Relaxed crystal structures

PtHfIrO6 (P312), relaxed in r2SCAN:
{"group": "P312", "cell": {"a": 5.113, "c": 4.442}, "sites": [["Pt", "1a", 0, 0, 0], ["Hf", "1c", "1/3", "2/3", 0], ["Ir", "1f", "2/3", "1/3", 0.5], ["O", "6l", 0.3426, 0.0055, 0.7458]]}

PtHfIrO6 (Pmn21), relaxed in r2SCAN:
{"group": "Pmn2_1", "cell": {"a": 3.184, "b": 13.789, "c": 4.65}, "sites": [["Hf", "2a", 0, 0.0902, 0], ["Ir", "2a", 0, 0.422, 0.0038], ["Pt", "2a", 0, 0.7372, 0.0026], ["O", "2a", 0, 0.1965, 0.321], ["O", "2a", 0, 0.9774, 0.702], ["O", "2a", 0, 0.5154, 0.3185], ["O", "2a", 0, 0.3278, 0.6846], ["O", "2a", 0, 0.8401, 0.3059], ["O", "2a", 0, 0.6416, 0.6819]]}

PtHfIrO6 (Pca21), relaxed in r2SCAN:
{"group": "Pca2_1", "cell": {"a": 5.645, "b": 13.572, "c": 5.257}, "sites": [["Pt", "4a", 0.8946, 0.7361, 0.25], ["Hf", "4a", 0.0799, 0.9091, 0.7273], ["Ir", "4a", 0.1092, 0.5784, 0.7461], ["O", "4a", 0.1357, 0.8291, 0.4036], ["O", "4a", 0.8552, 0.8156, 0.9287], ["O", "4a", 0.8589, 0.0106, 0.5613], ["O", "4a", 0.1455, 0.6563, 0.0704], ["O", "4a", 0.8619, 0.6585, 0.5777], ["O", "4a", 0.8687, 0.4945, 0.9111]]}

PtHfIrO6 (P42nm), relaxed in r2SCAN:
{"group": "P4_2nm", "cell": {"a": 4.669, "c": 9.456}, "sites": [["Hf", "2a", 0, 0, 0], ["Ir", "2a", 0, 0, 0.328], ["Pt", "2a", 0, 0, 0.6667], ["O", "4c", 0.313, 0.313, -0.0033], ["O", "4c", 0.2977, 0.2977, 0.3317], ["O", "4c", 0.3018, 0.3018, 0.6642]]}

Pt2IrO6 (Pnnm), relaxed in r2SCAN:
{"group": "Pnnm", "cell": {"a": 4.565, "b": 13.393, "c": 3.156}, "sites": [["Pt", "4g", 0.0029, 0.3333, 0], ["Ir", "2a", 0, 0, 0], ["O", "4g", 0.3349, 0.5715, 0], ["O", "4g", 0.34, 0.9103, 0], ["O", "4g", 0.3584, 0.246, 0]]}

Pt2IrO6 (Pmn21), relaxed in r2SCAN:
{"group": "Pmn2_1", "cell": {"a": 3.151, "b": 13.426, "c": 4.554}, "sites": [["Pt", "2a", 0, 0.0837, 0], ["Ir", "2a", 0, 0.4174, -0.0016], ["Pt", "2a", 0, 0.7493, 0.0008], ["O", "2a", 0, 0.1722, 0.354], ["O", "2a", 0, 0.9962, 0.6426], ["O", "2a", 0, 0.5144, 0.3182], ["O", "2a", 0, 0.327, 0.6592], ["O", "2a", 0, 0.8361, 0.3585], ["O", "2a", 0, 0.6525, 0.6677]]}

PtHfIrO6 (Pmn21), relaxed in r2SCAN:
{"group": "Pmn2_1", "cell": {"a": 3.178, "b": 55.008, "c": 4.644}, "sites": [["Hf", "2a", 0, 0.0227, 0.002], ["Hf", "2a", 0, 0.1137, 0.002], ["Hf", "2a", 0, 0.9318, 0.0018], ["Hf", "2a", 0, 0.8409, 0], ["Pt", "2a", 0, 0.2023, -0.002], ["Pt", "2a", 0, 0.2822, -0.0022], ["Pt", "2a", 0, 0.7579, -0.0028], ["Pt", "2a", 0, 0.6778, -0.0015], ["Ir", "2a", 0, 0.362, -0.0035], ["Ir", "2a", 0, 0.4408, -0.0055], ["Ir", "2a", 0, 0.5986, -0.0048], ["Ir", "2a", 0, 0.5197, -0.0055], ["O", "2a", 0, 0.0514, 0.2949], ["O", "2a", 0, 0.9941, 0.7093], ["O", "2a", 0, 0.1419, 0.301], ["O", "2a", 0, 0.0852, 0.7087], ["O", "2a", 0, 0.9604, 0.2948], ["O", "2a", 0, 0.9032, 0.708], ["O", "2a", 0, 0.8692, 0.297], ["O", "2a", 0, 0.8155, 0.6642], ["O", "2a", 0, 0.2231, 0.3517], ["O", "2a", 0, 0.1773, 0.6858], ["O", "2a", 0, 0.3036, 0.3475], ["O", "2a", 0, 0.2611, 0.6442], ["O", "2a", 0, 0.7791, 0.3481], ["O", "2a", 0, 0.7368, 0.6441], ["O", "2a", 0, 0.6987, 0.3528], ["O", "2a", 0, 0.6545, 0.6681], ["O", "2a", 0, 0.3856, 0.3117], ["O", "2a", 0, 0.3402, 0.661], ["O", "2a", 0, 0.4647, 0.3092], ["O", "2a", 0, 0.4171, 0.6788], ["O", "2a", 0, 0.6219, 0.316], ["O", "2a", 0, 0.5748, 0.6792], ["O", "2a", 0, 0.5436, 0.3094], ["O", "2a", 0, 0.4959, 0.6798]]}

PtHfIrO6 (P21/c), relaxed in r2SCAN:
{"group": "P2_1/c", "cell": {"a": 31.633, "b": 4.84, "c": 5.332, "beta": 104.5}, "sites": [["Hf", "4e", 0.0457, 0.0331, 0.2315], ["Hf", "4e", 0.1238, 0.9741, 0.8691], ["Pt", "4e", 0.2125, 0.007, 0.3464], ["Pt", "4e", 0.2953, -0.0003, 0.8126], ["Ir", "4e", 0.3775, -0.0012, 0.2844], ["Ir", "4e", 0.4591, 0.0005, 0.7618], ["O", "4e", 0.0086, 0.2867, 0.3853], ["O", "4e", 0.1538, 0.6576, 0.7495], ["O", "4e", 0.0764, 0.7418, 0.5042], ["O", "4e", 0.092, 0.2383, 0.5781], ["O", "4e", 0.1845, 0.3151, 0.4993], ["O", "4e", 0.2346, 0.8404, 0.7039], ["O", "4e", 0.2733, 0.1581, 0.4536], ["O", "4e", 0.318, 0.6639, 0.6672], ["O", "4e", 0.3547, 0.3223, 0.4378], ["O", "4e", 0.4009, 0.8183, 0.6293], ["O", "4e", 0.4357, 0.1811, 0.4167], ["O", "4e", 0.4828, 0.6818, 0.6059]]}

PtHfIrO6 (Pmn21), relaxed in r2SCAN:
{"group": "Pmn2_1", "cell": {"a": 3.177, "b": 56.885, "c": 4.623}, "sites": [["Hf", "2a", 0, 0.0221, 0.0012], ["Hf", "2a", 0, 0.1103, 0.0007], ["Hf", "2a", 0, 0.9338, 0.0012], ["Hf", "2a", 0, 0.8457, 0], ["Pt", "2a", 0, 0.1966, -0.002], ["Pt", "2a", 0, 0.758, 0.5889], ["Pt", "2a", 0, 0.2815, 0.5885], ["Pt", "2a", 0, 0.6731, -0.0102], ["Ir", "2a", 0, 0.366, -0.0103], ["Ir", "2a", 0, 0.4425, -0.0137], ["Ir", "2a", 0, 0.5958, -0.0137], ["Ir", "2a", 0, 0.5192, -0.0139], ["O", "2a", 0, 0.05, 0.2924], ["O", "2a", 0, 0.9942, 0.7102], ["O", "2a", 0, 0.1381, 0.2951], ["O", "2a", 0, 0.0824, 0.7108], ["O", "2a", 0, 0.9617, 0.2922], ["O", "2a", 0, 0.9059, 0.7102], ["O", "2a", 0, 0.8736, 0.2911], ["O", "2a", 0, 0.8192, 0.6846], ["O", "2a", 0, 0.1705, 0.7061], ["O", "2a", 0, 0.2246, 0.2696], ["O", "2a", 0, 0.7861, 0.3209], ["O", "2a", 0, 0.7314, 0.8729], ["O", "2a", 0, 0.2549, 0.8733], ["O", "2a", 0, 0.3093, 0.3154], ["O", "2a", 0, 0.701, 0.2686], ["O", "2a", 0, 0.649, 0.6751], ["O", "2a", 0, 0.3424, 0.6774], ["O", "2a", 0, 0.3892, 0.2998], ["O", "2a", 0, 0.4658, 0.2999], ["O", "2a", 0, 0.4193, 0.6725], ["O", "2a", 0, 0.619, 0.3012], ["O", "2a", 0, 0.5726, 0.6722], ["O", "2a", 0, 0.5424, 0.2999], ["O", "2a", 0, 0.4959, 0.6725]]}

PtHfIrO6 (Pm), relaxed in r2SCAN:
{"group": "Pm", "cell": {"a": 6.523, "b": 3.182, "c": 10.31, "beta": 107.42}, "sites": [["Hf", "1a", 0, 0, 0], ["Hf", "1b", 0.5006, 0.5, 0.0031], ["Pt", "1a", 0.6666, 0, 0.3403], ["Pt", "1b", 0.1673, 0.5, 0.3407], ["Ir", "1a", 0.3334, 0, 0.6639], ["Ir", "1b", 0.8318, 0.5, 0.6615], ["O", "1a", 0.1222, 0, 0.2136], ["O", "1a", 0.8867, 0, 0.7874], ["O", "1b", 0.8109, 0.5, 0.0093], ["O", "1b", 0.1869, 0.5, 0.9897], ["O", "1a", 0.782, 0, 0.5412], ["O", "1a", 0.5468, 0, 0.1375], ["O", "1b", 0.4871, 0.5, 0.3652], ["O", "1b", 0.8449, 0.5, 0.3137], ["O", "1a", 0.4448, 0, 0.8676], ["O", "1a", 0.1978, 0, 0.4653], ["O", "1b", 0.1424, 0.5, 0.6694], ["O", "1b", 0.5245, 0.5, 0.6601]]}

PtHfIrO6 (P21/c), relaxed in r2SCAN:
{"group": "P2_1/c", "cell": {"a": 15.862, "b": 4.847, "c": 5.321, "beta": 104.08}, "sites": [["Hf", "4e", 0.0782, 0.9771, 0.3217], ["Pt", "4e", 0.2545, 0.0065, 0.7965], ["Ir", "4e", 0.4189, -0.0018, 0.2633], ["O", "4e", 0.1392, 0.6667, 0.1958], ["O", "4e", 0.0151, 0.2472, 0.0386], ["O", "4e", 0.1974, 0.3089, 0.9539], ["O", "4e", 0.3009, 0.8301, 0.1468], ["O", "4e", 0.372, 0.1842, 0.9207], ["O", "4e", 0.4656, 0.6833, 0.1067]]}

PtHfIrO6 (Pmn21), relaxed in r2SCAN+rVV10:
{"group": "Pmn2_1", "cell": {"a": 3.175, "b": 54.763, "c": 4.632}, "sites": [["Hf", "2a", 0, 0.0228, 0.0018], ["Hf", "2a", 0, 0.1139, 0.002], ["Hf", "2a", 0, 0.9316, 0.0017], ["Hf", "2a", 0, 0.8406, -0.0001], ["Pt", "2a", 0, 0.2026, -0.0019], ["Pt", "2a", 0, 0.2824, -0.0019], ["Pt", "2a", 0, 0.7576, -0.0025], ["Pt", "2a", 0, 0.6777, -0.0015], ["Ir", "2a", 0, 0.3621, -0.0033], ["Ir", "2a", 0, 0.4409, -0.0052], ["Ir", "2a", 0, 0.5986, -0.0045], ["Ir", "2a", 0, 0.5197, -0.0052], ["O", "2a", 0, 0.0516, 0.2929], ["O", "2a", 0, 0.994, 0.711], ["O", "2a", 0, 0.1422, 0.2999], ["O", "2a", 0, 0.0852, 0.71], ["O", "2a", 0, 0.9604, 0.2928], ["O", "2a", 0, 0.903, 0.7092], ["O", "2a", 0, 0.869, 0.2958], ["O", "2a", 0, 0.8154, 0.6621], ["O", "2a", 0, 0.2232, 0.3536], ["O", "2a", 0, 0.1778, 0.6842], ["O", "2a", 0, 0.3036, 0.3493], ["O", "2a", 0, 0.2615, 0.6433], ["O", "2a", 0, 0.7787, 0.35], ["O", "2a", 0, 0.7367, 0.6432], ["O", "2a", 0, 0.6984, 0.3546], ["O", "2a", 0, 0.6545, 0.6667], ["O", "2a", 0, 0.3856, 0.3131], ["O", "2a", 0, 0.3405, 0.6587], ["O", "2a", 0, 0.4646, 0.3106], ["O", "2a", 0, 0.4172, 0.678], ["O", "2a", 0, 0.6217, 0.3176], ["O", "2a", 0, 0.5748, 0.6786], ["O", "2a", 0, 0.5435, 0.3107], ["O", "2a", 0, 0.4959, 0.6792]]}

PtHfIrO6 (P21/c), relaxed in r2SCAN+rVV10:
{"group": "P2_1/c", "cell": {"a": 31.498, "b": 4.836, "c": 5.303, "beta": 104.26}, "sites": [["Hf", "4e", 0.0458, 0.0331, 0.231], ["Hf", "4e", 0.1238, 0.9739, 0.8644], ["Pt", "4e", 0.2127, 0.007, 0.3417], ["Pt", "4e", 0.2954, -0.0003, 0.8086], ["Ir", "4e", 0.3776, -0.0013, 0.2817], ["Ir", "4e", 0.4591, 0.0005, 0.7608], ["O", "4e", 0.0082, 0.2841, 0.3868], ["O", "4e", 0.1538, 0.6548, 0.7471], ["O", "4e", 0.0767, 0.7429, 0.505], ["O", "4e", 0.092, 0.2389, 0.5737], ["O", "4e", 0.1847, 0.3168, 0.4932], ["O", "4e", 0.2345, 0.8421, 0.7008], ["O", "4e", 0.2737, 0.1566, 0.4481], ["O", "4e", 0.3179, 0.6625, 0.6644], ["O", "4e", 0.3549, 0.3243, 0.4332], ["O", "4e", 0.4008, 0.8199, 0.6278], ["O", "4e", 0.4359, 0.1794, 0.4143], ["O", "4e", 0.4826, 0.6801, 0.6063]]}

PtHfIrO6 (Pmn21), relaxed in r2SCAN:
{"group": "Pmn2_1", "cell": {"a": 3.18, "b": 27.428, "c": 4.658}, "sites": [["Pt", "2a", 0, 0.1977, 0], ["Pt", "2a", 0, 0.7227, -0.0005], ["Hf", "2a", 0, 0.3636, 0.9977], ["Hf", "2a", 0, 0.5455, 0.996], ["Ir", "2a", 0, 0.0394, 1.0027], ["Ir", "2a", 0, 0.8819, 1.0015], ["O", "2a", 0, 0.0858, 0.6815], ["O", "2a", 0, 0.1512, 0.3303], ["O", "2a", 0, 0.2398, 0.6472], ["O", "2a", 0, 0.3131, 0.3346], ["O", "2a", 0, 0.4202, 0.6996], ["O", "2a", 0, 0.4887, 0.2918], ["O", "2a", 0, 0.6017, 0.6957], ["O", "2a", 0, 0.673, 0.313], ["O", "2a", 0, 0.7646, 0.6488], ["O", "2a", 0, 0.8383, 0.3375], ["O", "2a", 0, 0.9289, 0.6856], ["O", "2a", 0, 0.9921, 0.3201]]}
